Relaxed structures from a DFT study of the gas-phase abstraction MoO2Cl2 + H → MoO2Cl + HCl

They can include metastable forms and fragments. Learned potentials proposed many of the starting structures.

The products' complex (2 Cl, 1 H, 1 Mo and 2 O atoms, doublet), relaxed in ωB97X-D3(BJ):
6
pbc="F F F"
Mo 0.754 -0.208 0.037
Cl -0.499 1.053 1.546
Cl -1.447 -0.267 -1.214
O 1.951 0.671 -0.742
O 1.232 -1.699 0.643
H -1.99 0.45 -0.27
